Relaxed structures from a DFT study of an N dangling bond (backed by three Ga) near the interface of SiO2 on the polar faces of Al0.25Ga0.75N

They can include metastable forms and reference structures, such as a clean host or a free molecule. Learned potentials proposed many of the starting structures, and made any amorphous part.

A reaction's end (Al20Ga59H7N75O73Si33, net moment 1 μB), relaxed in r2SCAN:
267
Lattice="11.4786 0 0 -0.4415 11.4701 0 0.8757 -0.6175 24.9292" pbc="T T T"
N 2.264 8.831 0.44
N 8.467 7.173 0.486
N 4.593 11.045 0.573
N 9.377 4.151 0.672
N 6.218 4.892 0.738
N 3.267 5.708 0.697
N 0.134 6.437 0.696
N 5.393 7.924 0.672
N 0.996 3.382 0.838
N 10.723 9.555 0.833
N 7.75 10.316 0.822
N 1.826 0.393 0.863
N 10.342 1.129 0.926
N 7.201 1.893 0.85
N 4.097 2.675 1.114
Ga 7.997 5.393 1.243
Ga 10.265 7.703 1.221
Ga 4.064 9.294 1.207
Ga 6.753 0.083 1.337
Ga 3.717 0.886 1.263
Ga 11.131 4.684 1.329
Ga 1.902 7.011 1.255
Ga 7.184 8.509 1.295
Al 1.019 10.057 1.285
Ga 8.974 2.388 1.396
Ga 2.789 3.925 1.383
Al 4.987 6.156 1.361
Al 9.452 10.848 1.42
Al 0.566 1.649 1.459
Ga 5.833 3.143 1.453
N 8.006 5.446 3.232
N 1.938 7.01 3.245
N 10.242 7.712 3.202
N 7.126 8.476 3.244
N 4.075 9.205 3.211
N 1.06 9.967 3.2
N 6.741 0.077 3.291
N 3.681 0.795 3.292
N 0.593 1.636 3.323
N 8.947 2.397 3.341
N 11.128 4.685 3.276
N 4.973 6.207 3.266
N 9.41 10.786 3.296
N 5.914 3.205 3.409
N 2.741 4.02 3.364
Ga 4.086 2.645 3.796
Al 5.39 7.972 3.845
Ga 10.745 9.491 3.844
Ga 1.919 0.315 3.864
Ga 10.291 1.118 3.909
Ga 7.175 1.87 3.946
Ga 0.999 3.437 3.93
Ga 9.355 4.203 3.907
Al 6.289 4.962 3.9
Al 3.225 5.74 3.893
Ga 0.135 6.471 3.853
Ga 8.481 7.213 3.871
Al 2.349 8.75 3.865
Ga 7.624 10.266 3.893
Ga 4.537 11.004 3.899
N 1.895 0.329 5.824
N 4.08 2.64 5.822
N 6.291 4.97 5.808
N 3.201 5.754 5.808
N 0.153 6.441 5.84
N 8.486 7.234 5.832
N 5.381 8.016 5.765
N 2.369 8.726 5.802
N 10.734 9.501 5.801
N 10.277 1.105 5.851
N 7.159 1.827 5.894
N 0.955 3.438 5.872
N 9.406 4.208 5.862
N 7.586 10.297 5.857
N 4.567 10.993 5.88
Ga 3.671 0.847 6.423
Ga 0.574 1.62 6.437
Ga 8.941 2.393 6.433
Ga 5.848 3.174 6.439
Ga 2.759 3.94 6.407
Al 11.147 4.687 6.435
Al 1.893 6.97 6.406
Ga 10.265 7.725 6.425
Al 4.108 9.243 6.426
Ga 1.02 10.017 6.421
Ga 9.389 10.775 6.415
Al 6.73 0.079 6.455
Ga 8.042 5.452 6.496
Ga 4.978 6.237 6.482
Ga 7.14 8.495 6.469
N 11.145 4.659 8.329
N 1.894 6.948 8.323
N 4.143 9.213 8.35
N 6.724 0.098 8.359
N 3.635 0.877 8.414
N 0.601 1.577 8.392
N 8.939 2.382 8.363
N 5.827 3.217 8.423
N 2.781 3.906 8.37
N 10.232 7.747 8.381
N 7.097 8.468 8.445
N 1.022 10.072 8.404
N 9.39 10.766 8.363
N 8 5.431 8.459
N 5.027 6.234 8.492
Ga 10.266 1.101 8.941
Al 4.086 2.668 8.916
Ga 0.079 6.452 8.919
Ga 2.351 8.746 8.887
Al 1.904 0.362 8.964
Ga 7.169 1.901 8.994
Ga 1.003 3.388 9.002
Ga 9.379 4.159 9.004
Ga 3.245 5.666 9.009
Ga 10.715 9.515 9
Ga 7.609 10.27 8.969
Ga 4.529 11.024 8.979
Al 6.286 4.936 9.114
Ga 8.471 7.224 9.081
Al 5.389 7.994 9.133
N 4.055 2.699 10.778
N 2.321 8.686 10.847
N 1.913 0.368 10.929
N 10.26 1.114 10.862
N 9.402 4.098 10.93
N 11.596 6.479 10.852
N 7.636 10.279 10.896
N 7.227 1.9 10.951
N 0.968 3.304 10.961
N 3.174 5.708 11.019
N 8.495 7.227 11.031
N 10.743 9.551 11.008
N 4.495 11 10.985
N 6.288 4.919 11.091
N 5.313 8.066 11.13
Al 1.843 6.941 11.154
Ga 3.721 0.941 11.343
Ga 1.074 10.029 11.379
Ga 6.745 0.11 11.507
Al 0.509 1.544 11.518
Al 8.98 2.362 11.538
Ga 11.173 4.664 11.497
Ga 9.375 10.821 11.456
Ga 5.8 3.07 11.575
Ga 2.721 3.874 11.651
Ga 8.131 5.399 11.66
Ga 10.284 7.724 11.707
Ga 7.182 8.528 11.669
Al 3.919 9.316 11.675
Ga 4.951 6.209 11.783
O 5.19 2.076 13.077
O 11.705 1.011 13.163
O 9.278 2.152 13.248
H 2.772 3.754 13.175
H 10.513 7.85 13.218
O 2.866 9.638 13.159
O 6.915 -0.106 13.279
O 11.394 5.108 13.254
O 8.702 5.287 13.39
O 7.54 8.899 13.44
O 4.995 6.091 13.625
O 9.084 11.046 13.719
Si 10.274 1.083 13.911
Si 7.508 10.396 14.017
Si 10.098 5.284 14.175
Si 5.315 2.314 14.669
Si 3.098 9.29 14.75
O 6.454 3.492 14.839
O 3.359 7.714 14.863
Si 4.218 6.359 15.006
O 4.427 10.117 15.078
O 3.83 2.703 15.211
O 10.141 6.587 15.178
O 10.205 4.068 15.274
O 3.074 5.22 15.27
O 10.629 1.485 15.464
O 5.771 1.081 15.602
O 7.002 10.486 15.563
O 1.237 3.212 15.688
Si 2.786 3.744 15.843
O 1.884 9.593 15.798
Si 11.148 2.959 15.876
O 7.836 5.607 15.95
Si 5.484 10.978 15.924
Si 7.202 4.107 16.123
Si 9.021 6.703 16.32
O 5.172 6.506 16.354
O 8.684 8.288 16.569
O 10.93 9.737 16.696
O 8.259 3.025 16.762
Si 0.996 9.44 17.155
O 6.069 4.244 17.278
O 2.998 3.79 17.427
Si 9.493 9.431 17.404
O 5.09 10.676 17.452
O 10.721 3.065 17.579
Si 5.678 5.757 17.722
O 8.597 10.763 17.713
O 9.553 6.194 17.77
O 1.079 7.984 17.915
Si 9.053 2.98 18.149
O 1.498 10.585 18.22
H 11.431 2.787 18.264
O 6.997 6.312 18.54
Si 3.179 4.648 18.77
O 4.453 5.648 18.756
O 9.039 1.603 18.935
O 1.88 5.596 18.947
O 9.901 8.932 18.893
Si 5.463 -0.381 19.009
Si 8.511 5.84 18.964
Si 8.528 0.059 19.069
O 8.675 4.206 19.111
O 4.515 0.934 19.185
H 0.899 2.289 19.19
O 6.965 0.092 19.34
Si 1.425 7.12 19.277
Si 1.746 -0.349 19.748
O 3.404 3.478 19.849
O 4.541 9.765 19.829
O 2.108 1.24 19.935
O 2.65 7.894 19.982
Si 3.623 1.907 20.145
Si 10.029 9.852 20.235
O 11.248 10.904 20.154
O 8.982 6.548 20.317
O 11.639 6.887 20.282
O 8.732 10.796 20.354
Si 3.336 9.154 20.742
O 2.235 10.349 20.799
Si 10.274 7.141 21.114
O 10.185 8.739 21.363
O 4.301 1.929 21.584
O 5.714 -0.234 22.123
O 3.65 8.664 22.249
O 10.137 6.458 22.594
Si 5.226 1.192 22.689
O 6.151 8.631 23.131
O 5.356 4.21 23.178
O 1.553 7.303 23.212
O 6.5 1.939 23.333
O 10.189 1.922 23.348
O 11.472 4.267 23.264
O 2.747 4.701 23.302
O 8.764 4.116 23.372
O 7.393 6.266 23.375
O 8.177 -0.578 23.526
O 1.524 0.86 23.458
O 4.66 6.61 23.524
O 8.752 8.328 23.53
Ga 5.986 10.364 23.531
Si 2.686 8.375 23.556
O 1.994 9.861 23.638
O 10.311 10.363 23.603
Ga 6.992 3.7 23.747
Ga 1.187 5.559 23.68
Si 8.947 6.74 23.681
O 4.098 0.671 23.792
Si 10.189 3.463 23.786
Si 4.198 5.063 23.828
Si 6.133 7.233 23.823
Ga 11.261 0.602 23.886
Si 2.688 -0.059 24.041
Si 8.841 9.855 23.983
H 1.901 2.742 24.742
H 11.549 9.032 24.741
H 8.034 1.247 24.754

A reaction's end (Al20Ga59H7N75O73Si33, net moment 1 μB), relaxed in r2SCAN:
267
Lattice="11.4786 0 0 -0.4415 11.4701 0 0.8757 -0.6175 24.9292" pbc="T T T"
N 2.299 8.826 0.445
N 8.496 7.162 0.489
N 4.625 11.05 0.585
N 9.403 4.142 0.685
N 6.242 4.881 0.746
N 3.295 5.704 0.723
N 0.161 6.434 0.707
N 5.423 7.919 0.686
N 1.035 3.382 0.848
N 10.756 9.552 0.844
N 7.787 10.312 0.84
N 1.881 0.403 0.864
N 10.375 1.119 0.928
N 7.226 1.89 0.866
N 4.135 2.684 0.952
Ga 10.293 7.701 1.233
Ga 4.095 9.287 1.216
Ga 6.794 0.071 1.349
Ga 3.746 0.835 1.308
Ga 11.155 4.687 1.34
Ga 8.032 5.393 1.254
Ga 1.921 7.02 1.269
Ga 7.221 8.502 1.306
Al 1.054 10.054 1.282
Ga 9.015 2.378 1.407
Ga 2.787 3.962 1.428
Al 5.021 6.161 1.377
Al 9.487 10.842 1.437
Al 0.595 1.644 1.457
Ga 5.912 3.157 1.5
N 8.038 5.44 3.243
N 10.278 7.713 3.213
N 4.11 9.217 3.22
N 1.105 9.975 3.199
N 6.778 0.079 3.3
N 3.73 0.845 3.283
N 0.63 1.635 3.321
N 11.173 4.681 3.285
N 5.01 6.209 3.278
N 1.976 7.005 3.257
N 7.163 8.475 3.256
N 9.448 10.786 3.31
N 8.978 2.396 3.35
N 5.913 3.197 3.412
N 2.811 3.989 3.362
Ga 1.953 0.32 3.877
Ga 10.328 1.115 3.931
Ga 4.125 2.644 3.945
Ga 1.034 3.427 3.948
Ga 9.395 4.201 3.926
Al 6.323 4.967 3.922
Al 3.266 5.74 3.909
Ga 0.167 6.473 3.875
Ga 8.518 7.214 3.893
Al 5.428 7.98 3.865
Al 2.386 8.753 3.882
Ga 10.786 9.493 3.864
Ga 7.665 10.265 3.917
Ga 4.577 11.012 3.917
Ga 7.213 1.864 3.968
N 1.943 0.333 5.824
N 6.33 4.967 5.818
N 3.237 5.75 5.812
N 8.529 7.239 5.848
N 5.419 8.02 5.779
N 2.409 8.732 5.81
N 10.781 9.506 5.812
N 10.324 1.105 5.866
N 7.196 1.831 5.904
N 4.119 2.642 5.886
N 0.999 3.438 5.879
N 9.447 4.208 5.873
N 0.191 6.444 5.85
N 7.628 10.302 5.875
N 4.604 11.001 5.885
Al 1.932 6.977 6.422
Ga 9.437 10.773 6.45
Al 6.77 0.08 6.485
Ga 3.705 0.834 6.479
Ga 0.622 1.615 6.474
Ga 8.986 2.391 6.458
Ga 5.903 3.18 6.489
Ga 2.786 3.953 6.457
Al 11.188 4.691 6.455
Ga 8.085 5.457 6.518
Ga 5.016 6.241 6.504
Ga 10.309 7.737 6.46
Ga 7.181 8.499 6.498
Al 4.146 9.248 6.452
Ga 1.062 10.025 6.457
N 11.19 4.662 8.34
N 1.936 6.955 8.325
N 6.767 0.1 8.382
N 3.679 0.879 8.436
N 0.657 1.571 8.418
N 8.984 2.378 8.378
N 5.872 3.221 8.445
N 2.817 3.913 8.393
N 10.285 7.765 8.409
N 4.185 9.225 8.368
N 1.074 10.088 8.424
N 9.446 10.761 8.388
N 8.042 5.438 8.472
N 5.067 6.24 8.501
N 7.14 8.475 8.464
Al 4.123 2.67 8.944
Ga 0.125 6.458 8.945
Ga 2.387 8.753 8.922
Ga 10.316 1.096 8.976
Ga 7.215 1.902 9.026
Ga 1.038 3.385 9.039
Ga 9.424 4.159 9.022
Ga 3.28 5.679 9.034
Ga 7.666 10.275 9.005
Ga 4.567 11.036 9.03
Al 1.964 0.363 9.051
Al 6.327 4.944 9.136
Ga 8.523 7.234 9.107
Ga 10.786 9.531 9.078
Al 5.429 8.002 9.153
N 4.093 2.721 10.781
N 10.308 1.113 10.881
N 9.441 4.096 10.934
N 0.161 6.483 10.87
N 2.368 8.68 10.859
N 7.701 10.284 10.924
N 1.999 0.384 11.002
N 7.262 1.908 10.978
N 1 3.302 10.985
N 3.21 5.715 11.022
N 8.544 7.237 11.049
N 4.54 11.017 11.021
N 6.323 4.925 11.098
N 5.35 8.073 11.148
N 10.835 9.572 11.079
Al 1.882 6.947 11.194
Ga 6.801 0.106 11.526
Ga 3.812 0.996 11.512
Ga 11.206 4.666 11.523
Ga 9.441 10.825 11.539
Al 0.558 1.533 11.565
Al 9.028 2.362 11.561
Ga 5.827 3.075 11.581
Ga 1.186 10.046 11.58
Ga 2.756 3.885 11.658
Ga 8.169 5.401 11.664
Ga 10.338 7.734 11.746
Ga 7.226 8.533 11.69
Al 3.951 9.33 11.662
Ga 4.982 6.208 11.802
O 5.077 1.966 13.034
O 2.68 9.749 13.112
O 11.721 0.947 13.183
H 2.805 3.775 13.177
O 6.952 -0.073 13.297
O 9.315 2.122 13.254
O 11.4 5.131 13.263
H 10.545 7.849 13.26
O 8.703 5.252 13.38
O 7.533 8.904 13.46
O 4.992 6.025 13.629
O 9.096 11.026 13.744
Si 10.303 1.072 13.964
Si 7.51 10.4 14.045
Si 10.094 5.229 14.19
Si 5.212 2.263 14.644
O 3.275 7.689 14.609
Si 3.011 9.274 14.682
O 6.391 3.404 14.764
O 4.405 10.033 14.912
Si 4.143 6.352 14.96
O 3.739 2.709 15.146
O 10.159 3.99 15.221
O 3 5.224 15.247
O 10.109 6.541 15.177
O 10.632 1.447 15.5
O 5.619 1.009 15.567
O 6.931 10.467 15.568
O 1.159 3.227 15.681
Si 2.694 3.74 15.822
O 1.898 9.541 15.825
O 7.761 5.581 15.89
Si 5.383 10.908 15.859
Si 11.073 2.944 16.012
Si 7.128 4.066 16.061
O 5.046 6.587 16.328
Si 8.957 6.659 16.288
O 8.645 8.258 16.518
O 10.928 9.652 16.648
O 8.137 2.998 16.739
O 5.924 4.268 17.134
Si 0.975 9.387 17.167
O 4.892 10.557 17.35
O 2.977 3.77 17.392
Si 9.479 9.385 17.352
O 10.627 3.057 17.578
O 8.619 10.737 17.631
Si 5.588 5.765 17.657
O 9.472 6.171 17.746
O 1.077 7.925 17.91
Si 9.07 2.959 18.077
O 1.444 10.527 18.243
O 6.918 6.279 18.484
Si 3.131 4.602 18.746
O 4.385 5.635 18.719
O 9.883 8.901 18.85
Si 5.375 -0.464 18.903
O 8.887 1.581 18.879
Si 8.427 5.774 18.922
Si 8.477 0.031 18.962
O 1.825 5.531 18.969
O 4.487 0.885 19.106
O 8.569 4.16 19.062
O 6.902 -0.073 19.168
Si 1.382 7.057 19.274
Si 1.691 -0.379 19.767
O 3.398 3.429 19.813
O 4.454 9.721 19.789
O 2.103 1.173 19.968
O 2.605 7.806 20.016
Si 3.589 1.848 20.075
Si 9.959 9.83 20.188
O 11.194 10.862 20.186
O 8.9 6.49 20.287
O 11.575 6.878 20.267
O 8.66 10.771 20.271
H 11.2 3.612 20.556
Si 3.274 9.1 20.719
O 2.152 10.262 20.819
Si 10.187 7.112 21.055
O 10.05 8.706 21.326
O 4.351 1.882 21.496
O 5.793 -0.272 22.08
O 3.651 8.649 22.241
Si 5.257 1.146 22.589
O 10.107 6.443 22.562
O 5.35 4.162 23.238
O 1.558 7.304 23.239
O 6.156 8.623 23.156
O 11.487 4.264 23.289
O 2.757 4.691 23.343
O 6.458 1.919 23.365
O 10.205 1.902 23.378
O 8.785 4.09 23.38
O 7.404 6.239 23.396
O 1.555 0.869 23.493
O 4.687 6.592 23.537
Si 2.703 8.37 23.548
Ga 6.024 10.361 23.522
O 8.211 -0.576 23.563
O 8.742 8.315 23.568
O 10.346 10.336 23.612
O 4.137 0.643 23.731
Ga 7.024 3.701 23.726
Ga 1.195 5.564 23.681
Si 8.962 6.728 23.677
O 2.009 9.854 23.668
Si 10.213 3.446 23.796
Si 4.208 5.06 23.849
Si 6.155 7.222 23.837
Ga 11.289 0.579 23.876
Si 2.724 -0.065 24.031
Si 8.873 9.844 23.996
H 8.065 1.245 24.77
H 1.94 2.754 24.752
H 11.577 9.027 24.751
H 5.1 2.111 24.867

A reaction's end (Al20Ga59H7N75O73Si33, net moment 1 μB), relaxed in HSE06:
267
Lattice="11.4786 0 0 -0.4415 11.4701 0 0.8757 -0.6175 24.9292" pbc="T T T"
N 8.493 7.182 0.496
N 2.286 8.846 0.46
N 4.638 11.044 0.592
N 9.383 4.161 0.691
N 6.22 4.902 0.736
N 3.283 5.717 0.666
N 0.153 6.445 0.705
N 5.428 7.945 0.689
N 1.857 0.399 0.897
N 10.366 1.136 0.945
N 7.225 1.9 0.869
N 0.989 3.393 0.888
N 10.743 9.561 0.864
N 7.787 10.324 0.858
N 4.103 2.664 1.091
Ga 8.011 5.413 1.247
Ga 10.287 7.712 1.242
Ga 4.089 9.293 1.22
Ga 3.737 0.803 1.28
Ga 1.913 7.033 1.256
Ga 7.221 8.517 1.314
Al 1.036 10.054 1.304
Ga 6.794 0.082 1.358
Ga 9.006 2.396 1.414
Ga 2.754 3.992 1.386
Ga 11.126 4.709 1.351
Al 5.002 6.18 1.358
Al 0.58 1.649 1.488
Ga 5.907 3.167 1.457
Al 9.484 10.858 1.451
N 8.023 5.454 3.236
N 1.965 7.013 3.245
N 10.266 7.721 3.219
N 4.099 9.227 3.22
N 1.093 9.979 3.216
N 6.769 0.09 3.305
N 3.719 0.847 3.277
N 0.618 1.643 3.343
N 2.795 4.007 3.338
N 11.154 4.699 3.294
N 4.993 6.223 3.261
N 7.153 8.487 3.26
N 9.438 10.797 3.321
N 8.967 2.409 3.355
N 5.904 3.209 3.388
Ga 1.945 0.326 3.877
Ga 10.313 1.127 3.936
Ga 4.114 2.658 3.917
Ga 1.021 3.444 3.939
Ga 9.377 4.216 3.926
Al 6.307 4.978 3.904
Al 3.254 5.753 3.898
Ga 0.158 6.486 3.875
Ga 8.504 7.223 3.893
Al 5.416 7.989 3.86
Al 2.378 8.757 3.882
Ga 10.773 9.501 3.868
Ga 7.653 10.276 3.918
Ga 4.569 11.02 3.914
Ga 7.199 1.879 3.96
N 1.932 0.341 5.822
N 6.315 4.975 5.803
N 3.225 5.757 5.802
N 0.18 6.456 5.848
N 8.514 7.248 5.845
N 5.408 8.027 5.772
N 2.398 8.738 5.808
N 10.766 9.514 5.814
N 10.309 1.115 5.867
N 7.18 1.843 5.896
N 4.105 2.652 5.864
N 0.988 3.448 5.871
N 9.431 4.218 5.87
N 7.615 10.31 5.873
N 4.59 11.009 5.879
Ga 2.775 3.959 6.444
Al 11.175 4.699 6.446
Al 1.922 6.982 6.417
Al 4.136 9.255 6.443
Ga 1.05 10.032 6.448
Ga 9.422 10.783 6.444
Al 6.757 0.09 6.476
Ga 3.694 0.846 6.467
Ga 0.609 1.626 6.462
Ga 8.97 2.401 6.451
Ga 5.885 3.19 6.476
Ga 8.067 5.466 6.509
Ga 5.003 6.249 6.492
Ga 10.294 7.744 6.455
Ga 7.166 8.508 6.491
N 11.176 4.668 8.329
N 1.925 6.961 8.32
N 6.753 0.109 8.372
N 3.667 0.887 8.424
N 0.642 1.58 8.405
N 8.968 2.387 8.369
N 5.857 3.23 8.432
N 2.806 3.92 8.38
N 10.268 7.77 8.4
N 4.173 9.232 8.357
N 1.059 10.093 8.414
N 9.429 10.768 8.379
N 8.026 5.445 8.462
N 5.055 6.247 8.487
N 7.126 8.482 8.456
Al 4.111 2.678 8.933
Ga 0.111 6.463 8.928
Ga 2.377 8.762 8.905
Al 1.948 0.371 9.027
Ga 10.301 1.104 8.96
Ga 7.199 1.911 9.014
Ga 1.027 3.392 9.024
Ga 9.408 4.167 9.008
Ga 3.272 5.683 9.022
Ga 7.649 10.284 8.994
Ga 4.556 11.041 9.014
Al 6.313 4.952 9.129
Ga 8.504 7.239 9.098
Al 5.416 8.008 9.145
Ga 10.766 9.537 9.062
N 4.081 2.724 10.772
N 2.352 8.69 10.844
N 10.292 1.117 10.862
N 9.428 4.106 10.919
N 0.149 6.489 10.85
N 7.685 10.293 10.911
N 1.981 0.386 10.979
N 7.248 1.915 10.962
N 0.987 3.309 10.969
N 3.198 5.723 11.007
N 8.526 7.242 11.038
N 4.525 11.021 11.003
N 6.309 4.931 11.092
N 5.337 8.078 11.137
N 10.813 9.579 11.06
Al 1.869 6.953 11.161
Ga 6.786 0.114 11.513
Ga 3.79 0.992 11.465
Al 0.54 1.54 11.538
Al 9.017 2.369 11.539
Ga 11.192 4.673 11.509
Ga 1.159 10.049 11.528
Ga 9.423 10.835 11.528
Ga 5.816 3.081 11.575
Ga 2.741 3.891 11.643
Ga 8.157 5.407 11.658
Ga 10.324 7.737 11.726
Ga 7.212 8.544 11.677
Al 3.936 9.332 11.657
Ga 4.968 6.216 11.796
O 5.088 2.011 13.036
O 2.729 9.704 13.114
O 11.71 0.945 13.151
O 9.316 2.137 13.229
H 2.796 3.783 13.167
O 11.387 5.148 13.243
H 10.537 7.852 13.244
O 6.93 -0.072 13.281
O 8.703 5.256 13.371
O 7.523 8.924 13.444
O 4.977 6.045 13.623
O 9.078 11.047 13.711
Si 10.299 1.084 13.935
Si 7.495 10.415 14.03
Si 10.091 5.236 14.181
Si 5.221 2.279 14.646
O 3.296 7.687 14.682
Si 3.029 9.266 14.697
O 6.396 3.417 14.791
Si 4.16 6.344 14.979
O 4.401 10.045 14.961
O 3.749 2.71 15.161
O 10.185 3.999 15.211
O 10.102 6.545 15.171
O 3.021 5.215 15.262
O 10.643 1.458 15.467
O 5.629 1.02 15.558
O 6.934 10.485 15.557
O 1.177 3.225 15.691
Si 2.708 3.737 15.842
O 1.888 9.539 15.812
O 7.774 5.571 15.906
Si 5.392 10.927 15.876
Si 11.088 2.945 15.998
Si 7.144 4.059 16.084
O 5.08 6.55 16.339
Si 8.965 6.653 16.294
O 8.652 8.248 16.533
O 8.164 2.995 16.743
O 10.935 9.633 16.661
O 5.96 4.249 17.175
Si 0.987 9.383 17.165
O 2.984 3.773 17.413
Si 9.487 9.374 17.363
O 4.924 10.603 17.38
O 10.648 3.043 17.565
O 8.629 10.724 17.644
Si 5.618 5.747 17.677
O 9.49 6.164 17.746
O 1.109 7.935 17.931
Si 9.099 2.952 18.076
O 1.453 10.539 18.223
O 6.946 6.265 18.503
O 4.414 5.624 18.735
Si 3.158 4.598 18.769
Si 5.408 -0.447 18.94
O 8.917 1.576 18.877
Si 8.457 5.764 18.928
O 9.89 8.894 18.86
Si 8.504 0.029 18.973
O 1.861 5.538 18.997
O 8.614 4.152 19.067
O 6.936 -0.071 19.199
O 4.532 0.9 19.176
Si 1.414 7.062 19.292
Si 1.702 -0.37 19.744
O 3.431 3.426 19.838
O 4.477 9.736 19.819
O 2.114 1.179 19.948
O 2.634 7.812 20.037
Si 3.596 1.847 20.115
Si 9.98 9.83 20.188
O 11.211 10.862 20.166
O 8.938 6.481 20.288
O 11.606 6.882 20.282
O 8.69 10.776 20.281
Si 3.284 9.117 20.731
O 2.159 10.273 20.796
Si 10.212 7.119 21.059
O 10.077 8.711 21.326
O 4.27 1.856 21.582
O 5.877 -0.175 22.098
O 3.632 8.704 22.27
O 10.116 6.462 22.572
Si 5.232 1.168 22.667
O 5.412 4.365 23.108
O 6.206 8.667 23.142
O 2.777 4.88 23.218
O 11.489 4.278 23.31
O 1.515 7.354 23.264
O 10.224 1.926 23.387
O 8.774 4.096 23.387
O 7.422 6.29 23.405
O 1.579 0.893 23.536
O 6.351 2.006 23.482
H 3.315 2.947 23.539
Ga 6.047 10.394 23.525
O 8.232 -0.538 23.604
O 4.682 6.711 23.573
Si 2.681 8.392 23.568
O 8.775 8.351 23.578
O 10.359 10.364 23.645
Ga 6.994 3.763 23.718
Ga 1.176 5.606 23.671
Si 8.975 6.766 23.684
O 1.95 9.853 23.699
O 4.181 0.492 23.793
Si 10.204 3.468 23.803
Si 4.227 5.159 23.781
Si 6.178 7.277 23.84
Ga 11.301 0.606 23.893
H 3.736 2.595 24.04
Si 8.888 9.873 24.021
Si 2.709 -0.086 24.071
H 8.077 1.244 24.775
H 1.868 2.718 24.798
H 11.574 9.045 24.774
